Relaxed structures from a DFT study of B on Si's site next to a vacancy of C in SiC (P63mc)

They can include metastable forms and reference structures, such as a clean host or a free molecule. Learned potentials proposed many of the starting structures, and made any amorphous part.

A periodic cell (BC79Si79, charge -1), relaxed in HSE06:
159
Lattice="-6.1558 10.6622 0 7.6948 -2.6655 -10.0772 -12.3116 -5.3311 0" pbc="T T T"
Si 0.092 -5.345 -10.063
Si 4.604 -2.651 -10.07
Si 1.55 -2.647 -10.068
Si -6.161 -0.007 -10.075
Si -7.621 2.658 -10.076
Si -0.081 5.32 -10.073
Si -4.434 2.579 -9.963
B -3.077 5.766 -9.918
C -3.084 5.367 -8.327
C -6.156 -5.328 -8.194
C -3.067 -5.334 -8.195
C -7.703 -2.664 -8.188
C -4.618 -2.668 -8.191
C -1.537 -2.663 -8.191
C 1.533 -2.643 -8.181
C 4.615 -2.648 -8.186
C -9.239 0 -8.188
C -6.16 -0.004 -8.183
C -3.082 0 -8.189
C -0.016 0.017 -8.191
C 3.071 0.014 -8.187
C -10.771 2.666 -8.196
C -7.686 2.659 -8.192
C -1.573 2.686 -8.2
C 1.519 2.675 -8.191
C -6.147 5.338 -8.186
C -0.008 5.338 -8.189
C -4.644 2.652 -8.102
Si -4.613 -6.22 -7.569
Si -6.158 -3.553 -7.557
Si -3.074 -3.554 -7.564
Si -0.002 -3.548 -7.554
Si -7.697 -0.89 -7.553
Si -4.617 -0.889 -7.555
Si -1.546 -0.883 -7.556
Si 1.528 -0.867 -7.554
Si 4.614 -0.876 -7.555
Si -9.231 1.778 -7.564
Si -0.034 1.804 -7.575
Si 3.065 1.789 -7.556
Si -7.677 4.435 -7.57
Si 1.526 4.448 -7.561
Si -4.605 4.456 -7.584
Si -1.563 4.458 -7.602
Si -3.083 7.124 -7.569
Si -0.003 7.112 -7.565
Si -6.165 1.769 -7.529
Si -3.081 1.782 -7.537
C -7.689 -6.216 -5.665
C -6.15 -3.559 -5.664
C -3.071 -3.558 -5.676
C -9.228 -3.548 -5.655
C -10.775 -0.887 -5.664
C -7.692 -0.895 -5.655
C -4.613 -0.894 -5.662
C -1.538 -0.887 -5.658
C 1.543 -0.878 -5.657
C -12.313 1.778 -5.672
C -9.231 1.772 -5.669
C -0.002 1.784 -5.666
C -10.764 4.435 -5.682
C -7.672 4.428 -5.691
C -4.604 4.452 -5.675
C -1.553 4.452 -5.685
C -6.159 7.114 -5.657
C -3.08 7.109 -5.672
C -6.161 1.76 -5.639
C -3.075 1.767 -5.642
Si -9.213 5.317 -5.076
Si -0.008 5.331 -5.051
Si -9.221 -5.325 -5.029
Si -6.136 -5.335 -5.032
Si -10.772 -2.664 -5.039
Si -7.679 -2.669 -5.021
Si -4.608 -2.677 -5.035
Si -1.548 -2.663 -5.028
Si -9.231 -0.004 -5.039
Si -6.15 -0.013 -5.021
Si -3.079 -0.007 -5.024
Si 0 0.008 -5.037
Si -10.771 2.662 -5.048
Si -7.691 2.659 -5.039
Si -4.617 2.666 -5.044
Si -1.542 2.672 -5.046
Si -6.152 5.331 -5.046
Si -3.079 5.335 -5.039
Si -4.619 8.003 -5.04
Si -1.537 7.999 -5.045
C -4.599 -2.68 -3.167
C -12.312 -0.005 -3.156
C -13.848 2.661 -3.156
C -10.771 2.653 -3.164
C -7.69 2.652 -3.154
C -4.618 2.674 -3.15
C -1.536 2.67 -3.15
C -12.277 5.313 -3.155
C -9.182 5.291 -3.236
C -6.157 5.336 -3.151
C -9.203 -5.327 -3.136
C -10.758 -2.668 -3.147
C -7.657 -2.671 -3.121
C -9.225 -0.011 -3.15
C -6.142 -0.017 -3.129
C -3.078 -0.005 -3.131
C 0.009 0.003 -3.145
C -3.08 5.336 -3.149
C -7.713 8.002 -3.132
C -4.618 8.002 -3.149
Si -7.628 -4.457 -2.494
Si -10.75 -4.446 -2.516
Si -12.303 -1.781 -2.521
Si -9.206 -1.789 -2.513
Si -6.093 -1.798 -2.478
Si -3.118 -1.787 -2.478
Si -13.85 0.887 -2.52
Si -10.767 0.88 -2.524
Si -7.685 0.88 -2.52
Si -4.614 0.897 -2.514
Si -1.536 0.888 -2.52
Si -15.382 3.553 -2.519
Si -12.301 3.551 -2.517
Si -9.232 3.551 -2.542
Si -6.164 3.56 -2.521
Si -3.079 3.559 -2.521
Si -10.673 6.185 -2.505
Si -7.719 6.211 -2.517
Si -4.626 6.222 -2.519
Si -6.169 8.882 -2.515
C -9.282 3.558 -0.655
C -10.73 -4.454 -0.622
C -12.297 -1.791 -0.625
C -9.178 -1.798 -0.619
C -6.013 -1.806 -0.557
C -13.862 0.878 -0.623
C -10.77 0.86 -0.627
C -7.695 0.894 -0.624
C -4.618 0.918 -0.618
C -1.534 0.882 -0.625
C -15.393 3.547 -0.624
C -12.317 3.511 -0.628
C -6.179 3.57 -0.626
C -3.082 3.559 -0.625
C -13.703 6.199 -0.598
C -7.831 6.22 -0.628
C -4.657 6.221 -0.624
C -9.373 8.861 -0.558
C -6.198 8.877 -0.621
Si -9.576 5.352 -0.064
Si -10.74 -2.675 -0.004
Si -12.315 -0.011 -0.003
Si -9.223 -0.014 -0.003
Si -10.78 2.645 -0.009
Si -7.727 2.696 -0.007
Si -4.632 2.689 0.001
Si -1.538 2.665 -0.003
Si -18.454 5.324 -0.005
Si -6.241 5.349 -0.006
Si -3.101 5.334 -0.001
Si -4.64 7.999 -0.002

A periodic cell (BC79Si79, charge +1), relaxed in HSE06:
159
Lattice="-6.1558 10.6622 0 7.6948 -2.6655 -10.0772 -12.3116 -5.3311 0" pbc="T T T"
Si -4.62 -7.995 -10.071
Si -4.614 2.666 -10.071
Si 1.542 2.677 -10.076
Si 4.617 2.659 -10.071
Si -9.249 -0.01 -10.023
Si -6.138 -0.015 -10.023
Si -7.697 2.69 -10.022
C -6.154 -5.331 -8.192
C -3.076 -5.336 -8.19
C -7.695 -2.667 -8.183
C -4.62 -2.664 -8.19
C -1.538 -2.667 -8.19
C 1.539 -2.668 -8.197
C 4.618 -2.666 -8.195
C -9.223 0.006 -8.165
C -6.168 0.003 -8.167
C -3.084 0.001 -8.191
C -0.002 0.003 -8.196
C 3.078 -0.001 -8.195
C -10.772 2.665 -8.183
C -7.696 2.654 -8.166
C -4.618 2.663 -8.186
C -1.537 2.666 -8.191
C 1.545 2.669 -8.188
C -6.155 5.326 -8.189
C -3.075 5.328 -8.194
C 0.008 5.334 -8.188
Si -4.618 -6.218 -7.554
Si -6.155 -3.558 -7.555
Si -3.075 -3.553 -7.557
Si 0.004 -3.552 -7.559
Si -1.539 -0.888 -7.562
Si 1.537 -0.889 -7.571
Si 4.618 -0.889 -7.568
Si -3.075 1.778 -7.556
Si 0.001 1.777 -7.56
Si 3.078 1.769 -7.554
Si -4.613 4.443 -7.557
Si -1.537 4.442 -7.56
Si -3.077 7.106 -7.57
Si -0.005 7.111 -7.553
Si -7.696 -0.902 -7.531
Si -4.609 -0.894 -7.549
Si -9.244 1.782 -7.531
Si -6.148 1.78 -7.534
Si 1.531 4.438 -7.545
Si -7.693 4.453 -7.548
C -7.692 -6.219 -5.678
C -9.234 -3.564 -5.654
C -6.153 -3.555 -5.662
C -3.072 -3.553 -5.663
C -10.775 -0.89 -5.653
C -4.618 -0.889 -5.66
C -1.539 -0.888 -5.668
C 1.537 -0.888 -5.681
C -12.319 1.78 -5.653
C -6.158 1.775 -5.651
C -3.078 1.777 -5.663
C 0.001 1.777 -5.667
C -10.77 4.443 -5.662
C -7.69 4.445 -5.657
C -4.615 4.441 -5.665
C -1.538 4.442 -5.666
C -6.146 7.112 -5.659
C -3.077 7.104 -5.68
C -7.698 -0.895 -5.647
C -9.239 1.778 -5.646
Si 3.077 -0.018 -5.054
Si -4.602 8.004 -5.056
Si -1.554 8.004 -5.053
Si -6.154 -5.332 -5.045
Si -7.695 -2.678 -5.03
Si -4.613 -2.668 -5.037
Si -1.53 -2.662 -5.039
Si -9.237 -0.002 -5.027
Si -6.157 -0.005 -5.03
Si -3.076 0.001 -5.04
Si 0 0 -5.049
Si -10.782 2.67 -5.03
Si -7.696 2.669 -5.028
Si -4.615 2.666 -5.035
Si -1.538 2.665 -5.042
Si 1.538 2.658 -5.034
Si -9.231 5.334 -5.037
Si -6.147 5.336 -5.036
Si -3.076 5.33 -5.048
Si -0.006 5.333 -5.033
C -3.075 0 -3.151
C -0.001 0.001 -3.159
C -1.539 2.665 -3.152
C -12.308 5.331 -3.155
C -3.077 5.328 -3.158
C -9.234 -5.482 -3.137
C -10.766 -2.69 -3.143
C -7.706 -2.701 -3.142
C -4.606 -2.667 -3.149
C -12.33 0.017 -3.143
C -9.24 -0.003 -3.142
C -6.162 -0.011 -3.145
C -13.98 2.738 -3.136
C -10.807 2.671 -3.141
C -7.7 2.674 -3.143
C -4.619 2.664 -3.148
C -9.227 5.335 -3.149
C -6.132 5.358 -3.146
C -7.658 8.003 -3.148
C -4.485 8.071 -3.139
B -15.39 3.553 -2.975
Si -10.756 -4.496 -2.537
Si -7.714 -4.502 -2.535
Si -12.314 -1.779 -2.522
Si -9.234 -1.788 -2.519
Si -6.158 -1.796 -2.52
Si -3.058 -1.777 -2.523
Si -13.889 0.928 -2.536
Si -10.784 0.892 -2.519
Si -7.697 0.889 -2.517
Si -4.619 0.883 -2.521
Si -1.536 0.888 -2.524
Si -12.371 3.565 -2.535
Si -9.25 3.559 -2.519
Si -6.15 3.569 -2.52
Si -3.078 3.554 -2.523
Si -10.77 6.218 -2.522
Si -7.682 6.227 -2.522
Si -4.575 6.265 -2.537
Si -6.095 8.898 -2.538
C -10.761 -4.478 -0.63
C -12.312 -1.778 -0.626
C -9.233 -1.782 -0.624
C -6.157 -1.792 -0.626
C -13.876 0.914 -0.63
C -10.778 0.89 -0.624
C -7.695 0.89 -0.625
C -4.617 0.884 -0.627
C -1.533 0.887 -0.627
C -12.355 3.56 -0.63
C -9.249 3.557 -0.626
C -6.152 3.567 -0.626
C -3.077 3.557 -0.626
C -13.865 6.178 -0.629
C -10.775 6.215 -0.626
C -7.689 6.223 -0.625
C -4.588 6.251 -0.63
C -9.218 8.884 -0.627
C -6.112 8.894 -0.631
Si -10.765 -2.667 0.001
Si -7.701 -2.673 0.001
Si -12.31 0.005 0.001
Si -9.233 0 -0.001
Si -6.158 -0.005 -0.006
Si -3.075 -0.001 -0.005
Si -10.783 2.661 0
Si -7.699 2.67 -0.005
Si -4.618 2.664 -0.005
Si -1.539 2.664 -0.002
Si -9.234 5.332 -0.001
Si -10.766 7.992 -0.004
Si -7.682 7.993 0.001

A periodic cell (BC79Si79, charge +1), relaxed in HSE06:
159
Lattice="-6.1558 10.6622 0 7.6948 -2.6655 -10.0772 -12.3116 -5.3311 0" pbc="T T T"
Si 0.061 -5.321 -10.059
Si -1.532 -2.679 -10.075
Si 1.556 -2.655 -10.063
Si 4.604 -2.651 -10.066
Si -6.167 -0.013 -10.075
Si -3.079 -0.036 -10.073
Si 0.01 -0.012 -10.075
Si 3.078 0.015 -10.075
Si -7.681 2.662 -10.076
Si -0.059 5.345 -10.063
B -3.077 5.763 -9.917
C -3.078 5.376 -8.33
C -6.154 -5.326 -8.187
C -3.072 -5.33 -8.187
C -7.696 -2.66 -8.187
C -4.617 -2.668 -8.186
C -1.54 -2.664 -8.185
C 1.535 -2.645 -8.18
C 4.618 -2.646 -8.182
C -9.234 0.003 -8.19
C -6.15 0.001 -8.188
C -3.08 -0.005 -8.187
C -0.007 0.008 -8.19
C 3.077 0.013 -8.185
C -10.769 2.669 -8.19
C -7.684 2.669 -8.192
C -4.587 2.682 -8.217
C -1.57 2.684 -8.221
C 1.531 2.674 -8.192
C -6.155 5.34 -8.183
C -0.001 5.34 -8.189
Si -4.614 -6.217 -7.561
Si -6.157 -3.552 -7.555
Si -3.077 -3.555 -7.554
Si -0.001 -3.544 -7.551
Si -7.695 -0.885 -7.555
Si -1.54 -0.89 -7.552
Si 1.538 -0.873 -7.551
Si 4.618 -0.875 -7.553
Si -9.23 1.779 -7.561
Si -6.15 1.779 -7.567
Si -3.078 1.77 -7.557
Si -0.004 1.786 -7.569
Si 3.077 1.787 -7.553
Si -7.69 4.446 -7.558
Si -4.596 4.478 -7.605
Si -1.56 4.479 -7.607
Si 1.536 4.45 -7.559
Si -3.079 7.132 -7.566
Si 0 7.118 -7.559
Si -4.617 -0.897 -7.549
C -7.695 -6.216 -5.656
C -6.155 -3.557 -5.654
C -3.077 -3.559 -5.654
C -9.23 -3.546 -5.655
C -10.774 -0.885 -5.666
C -7.69 -0.887 -5.659
C -1.54 -0.888 -5.657
C 1.539 -0.879 -5.658
C -12.313 1.778 -5.667
C -9.229 1.775 -5.667
C -6.144 1.776 -5.671
C -3.079 1.771 -5.667
C -0.007 1.785 -5.674
C -10.771 4.439 -5.663
C -7.691 4.44 -5.661
C -4.607 4.449 -5.696
C -1.553 4.449 -5.698
C -6.161 7.115 -5.655
C -3.082 7.108 -5.672
C -4.615 -0.901 -5.647
Si -4.611 2.673 -5.051
Si -1.544 2.673 -5.051
Si -6.149 5.333 -5.05
Si -0.008 5.329 -5.054
Si -9.233 -5.324 -5.036
Si -6.152 -5.335 -5.048
Si -7.688 -2.659 -5.026
Si -4.616 -2.682 -5.03
Si -1.545 -2.66 -5.025
Si -9.233 -0.002 -5.041
Si -6.151 -0.005 -5.031
Si -3.078 -0.005 -5.028
Si -0.002 0.006 -5.039
Si -10.771 2.657 -5.047
Si -7.689 2.66 -5.046
Si 1.538 2.671 -5.041
Si -9.233 5.325 -5.05
Si -3.08 5.334 -5.049
Si -4.62 8.003 -5.04
Si -1.541 7.995 -5.046
C -10.768 -2.666 -3.15
C -12.317 -0.008 -3.16
C -9.23 -0.007 -3.151
C -10.772 2.65 -3.157
C -13.856 2.658 -3.155
C -7.687 2.652 -3.155
C -4.617 2.671 -3.158
C -1.542 2.666 -3.158
C -6.158 5.331 -3.156
C -3.083 5.331 -3.158
C -9.228 -5.329 -3.145
C -7.673 -2.662 -3.126
C -4.615 -2.701 -3.11
C -6.145 -0.013 -3.137
C -3.085 -0.01 -3.135
C -0.001 0.003 -3.15
C -12.312 5.311 -3.135
C -9.228 5.309 -3.137
C -7.714 8.003 -3.126
C -4.622 8.001 -3.15
Si -10.77 6.176 -2.565
Si -10.771 -4.442 -2.52
Si -7.692 -4.44 -2.521
Si -12.311 -1.782 -2.523
Si -9.224 -1.782 -2.515
Si -6.123 -1.785 -2.468
Si -3.108 -1.782 -2.467
Si -13.854 0.881 -2.525
Si -10.774 0.871 -2.526
Si -7.688 0.875 -2.52
Si -4.616 0.897 -2.516
Si -1.542 0.887 -2.521
Si -12.314 3.524 -2.531
Si -9.23 3.522 -2.531
Si -15.392 3.553 -2.521
Si -6.155 3.554 -2.524
Si -3.078 3.556 -2.524
Si -7.693 6.223 -2.526
Si -4.62 6.222 -2.524
Si -6.164 8.889 -2.516
C -10.758 -4.446 -0.625
C -12.303 -1.787 -0.626
C -9.196 -1.789 -0.62
C -6.022 -1.813 -0.554
C -13.853 0.883 -0.628
C -10.771 0.867 -0.628
C -7.689 0.875 -0.624
C -4.617 0.91 -0.62
C -1.541 0.882 -0.625
C -12.301 3.528 -0.637
C -9.245 3.526 -0.637
C -15.392 3.553 -0.624
C -6.164 3.561 -0.627
C -3.076 3.559 -0.627
C -13.799 6.225 -0.628
C -7.745 6.228 -0.633
C -4.634 6.223 -0.628
C -9.366 8.852 -0.554
C -6.19 8.883 -0.622
Si -10.754 -2.669 0
Si -12.314 -0.012 0
Si -1.538 2.665 0
Si -12.319 5.273 -0.009
Si -9.227 5.275 -0.013
Si -6.171 5.333 0
Si -3.086 5.333 0
Si -4.636 7.999 -0.001
Si -6.155 10.661 0

A periodic cell (BC79Si79, net moment 1 μB), relaxed in HSE06:
159
Lattice="-6.1558 10.6622 0 7.6948 -2.6655 -10.0772 -12.3116 -5.3311 0" pbc="T T T"
Si 0.082 -5.336 -10.064
Si 1.556 -2.654 -10.066
Si 4.604 -2.653 -10.07
Si -0.005 0.001 -10.076
Si -4.466 2.618 -10.05
Si -1.69 2.622 -10.053
Si 1.48 2.672 -10.076
Si -0.076 5.331 -10.065
B -3.076 5.761 -9.918
C -3.077 5.369 -8.327
C -6.154 -5.327 -8.193
C -3.068 -5.332 -8.193
C -7.698 -2.659 -8.191
C -4.616 -2.667 -8.191
C -1.536 -2.665 -8.188
C 1.537 -2.647 -8.18
C 4.618 -2.65 -8.187
C -9.235 0.002 -8.19
C -6.151 0.003 -8.19
C -3.077 -0.003 -8.188
C -0.007 0.008 -8.186
C 3.074 0.014 -8.188
C -10.767 2.667 -8.194
C -7.679 2.666 -8.193
C -4.6 2.668 -8.17
C -1.556 2.671 -8.171
C 1.526 2.673 -8.189
C -6.147 5.337 -8.185
C -0.004 5.337 -8.187
Si -4.612 -6.219 -7.568
Si -6.158 -3.551 -7.562
Si -3.075 -3.555 -7.561
Si 0.001 -3.548 -7.553
Si -7.693 -0.884 -7.558
Si -4.615 -0.89 -7.557
Si -1.541 -0.889 -7.552
Si 1.536 -0.873 -7.551
Si 4.615 -0.877 -7.56
Si -9.226 1.78 -7.564
Si -6.146 1.78 -7.556
Si -0.009 1.787 -7.555
Si 3.074 1.789 -7.556
Si -7.682 4.442 -7.564
Si 1.533 4.449 -7.559
Si -4.596 4.466 -7.594
Si -1.559 4.467 -7.596
Si -3.078 7.125 -7.567
Si 0.001 7.115 -7.562
Si -3.077 1.771 -7.534
C -7.698 -6.219 -5.671
C -6.155 -3.556 -5.668
C -3.076 -3.557 -5.666
C -9.228 -3.546 -5.656
C -10.774 -0.886 -5.664
C -7.69 -0.888 -5.661
C -4.615 -0.89 -5.664
C -1.54 -0.888 -5.655
C 1.541 -0.88 -5.657
C -12.312 1.778 -5.67
C -9.229 1.775 -5.669
C -6.151 1.773 -5.66
C 0 1.781 -5.659
C -10.77 4.437 -5.676
C -7.686 4.438 -5.673
C -4.607 4.451 -5.683
C -1.553 4.45 -5.686
C -6.161 7.115 -5.656
C -3.081 7.107 -5.672
C -3.078 1.769 -5.646
Si -6.153 -5.337 -5.057
Si -9.23 5.323 -5.059
Si -0.007 5.331 -5.051
Si -9.228 -5.325 -5.035
Si -10.77 -2.662 -5.036
Si -7.683 -2.662 -5.028
Si -4.615 -2.67 -5.047
Si -1.548 -2.663 -5.026
Si -9.231 -0.001 -5.041
Si -6.15 -0.004 -5.031
Si -3.08 -0.007 -5.024
Si 0 0.004 -5.033
Si -10.77 2.661 -5.049
Si -7.69 2.662 -5.043
Si -4.615 2.672 -5.044
Si -1.542 2.671 -5.044
Si -6.154 5.333 -5.045
Si -3.081 5.335 -5.042
Si -4.62 8.002 -5.039
Si -1.54 7.998 -5.048
C -4.614 -2.671 -3.164
C -12.316 -0.006 -3.157
C -9.227 -0.008 -3.151
C -13.853 2.66 -3.157
C -10.772 2.652 -3.161
C -7.693 2.657 -3.153
C -4.62 2.675 -3.152
C -1.539 2.668 -3.151
C -12.315 5.308 -3.176
C -9.224 5.307 -3.177
C -3.085 5.335 -3.151
C -9.218 -5.328 -3.142
C -10.762 -2.666 -3.146
C -7.666 -2.664 -3.128
C -6.146 -0.008 -3.137
C -3.083 -0.006 -3.133
C 0.002 0.001 -3.144
C -6.168 5.336 -3.149
C -7.718 8.001 -3.127
C -4.622 8.001 -3.149
Si -10.769 6.202 -2.59
Si -10.761 -4.445 -2.518
Si -7.663 -4.447 -2.513
Si -12.307 -1.781 -2.521
Si -9.214 -1.785 -2.514
Si -6.111 -1.785 -2.478
Si -3.118 -1.784 -2.477
Si -13.854 0.886 -2.523
Si -10.771 0.876 -2.526
Si -7.688 0.881 -2.52
Si -4.617 0.899 -2.515
Si -1.54 0.887 -2.52
Si -12.308 3.54 -2.53
Si -9.236 3.54 -2.529
Si -15.388 3.554 -2.521
Si -6.163 3.558 -2.521
Si -3.079 3.559 -2.521
Si -7.722 6.217 -2.515
Si -4.629 6.223 -2.52
Si -6.169 8.884 -2.514
C -10.738 -4.453 -0.623
C -12.299 -1.79 -0.626
C -9.184 -1.796 -0.62
C -6.014 -1.811 -0.559
C -13.856 0.886 -0.626
C -10.769 0.859 -0.628
C -7.688 0.879 -0.623
C -4.617 0.914 -0.62
C -1.536 0.88 -0.625
C -12.294 3.529 -0.637
C -9.253 3.53 -0.636
C -15.389 3.551 -0.626
C -6.172 3.564 -0.625
C -3.078 3.561 -0.626
C -13.73 6.21 -0.618
C -7.814 6.216 -0.62
C -4.654 6.222 -0.624
C -9.372 8.853 -0.559
C -6.196 8.875 -0.621
Si -10.745 -2.673 -0.003
Si -12.314 -0.012 -0.003
Si -9.222 -0.017 0
Si -10.772 2.63 -0.004
Si -13.849 2.665 -0.002
Si -4.623 2.686 0.001
Si -1.537 2.664 -0.003
Si -18.457 5.325 -0.003
Si -15.333 5.327 -0.001
Si -3.095 5.337 -0.002
Si -4.637 8 -0.001
